Computed properties of Ru6Sn5P (Immm)

This crystal was derived from Ru6Al5P (Immm; itself a constructed crystal) by replacing Al by Sn.

Our DFT code relaxed the cell in r2SCAN, with our DFT code's soft PAW datasets, plane waves to 500 eV, Gaussian smearing of 0.1 eV. A copy was also relaxed with the hybrid HSE06 (our DFT code) and PBEsol (our DFT code).

Computing times, on virtual CPUs of a shared Intel Xeon server
Method | k-points | One run
r2SCAN (our DFT code) | 7×7×7 | 3.3 min on 1 CPU
r2SCAN (VASP) | 7×7×7 | not given
PBEsol (our DFT code) | 7×7×7 | 2.1 min on 1 CPU
MS-PBEl (VASP) | 7×7×7 | not given
r2SCAN (our DFT code, second run) | 7×7×7 | 2.1 min on 1 CPU
HSEsol (our DFT code) | 7×7×7 | 98 s on 12 CPUs
HSE06 (our DFT code) | 7×7×7 | 62 s on 16 CPUs
One run is the wall time to compute the 12-atom cell from scratch, at fixed geometry with those k-points, plus any analysis of its bands, orbitals and charges, which differs between methods.

A machine-learned potential finds that this structure, once disturbed, distorts and gains at least 23 meV per atom. The formation energy's elemental references include orthorhombic P. HSE06 tends to make a metal's bands too wide and its moments too large, so a GGA is often nearer to measurement. The density of states is a broadened average over interpolated bands, and can be 20% or more from the value at the Fermi level itself.

Property | Method and value
Formation energy (eV/atom) | r2SCAN gives −0.008, HSE06 gives −0.157, PBEsol gives −0.074
Volume per atom (Å³) | r2SCAN gives 15.93, HSE06 gives 15.68, PBEsol gives 15.72
Bulk modulus (GPa) | PBEsol gives 201
Density of states within 0.4 eV of E_F (states/eV per atom) | r2SCAN gives 0.58, HSE06 gives 0.36, PBEsol gives 0.61
Shear modulus (GPa) | PBEsol gives 58
Debye temperature from elasticity (K) | PBEsol gives 310

It has no band gap in r2SCAN, and the states at the Fermi level are mainly Ru d. It has none in HSEsol or HSE06 either.

At 0 K, PBEsol finds it unstable, with imaginary vibration at the zone centre (down to 87i cm⁻¹).

data_Ru6Sn5P
_symmetry_space_group_name_H-M 'Immm'
_symmetry_Int_Tables_number 71
_cell_length_a 4.493
_cell_length_b 6.34
_cell_length_c 13.422
_cell_angle_alpha 90
_cell_angle_beta 90
_cell_angle_gamma 90
loop_
_atom_site_label
_atom_site_fract_x
_atom_site_fract_y
_atom_site_fract_z
Sn1 0.5 0 0
Sn2 0 0 0.1652
Sn3 0 0.5 0.1698
P1 0 0 0.5
Ru1 0 0.2636 0
Ru2 0 0.2411 0.3399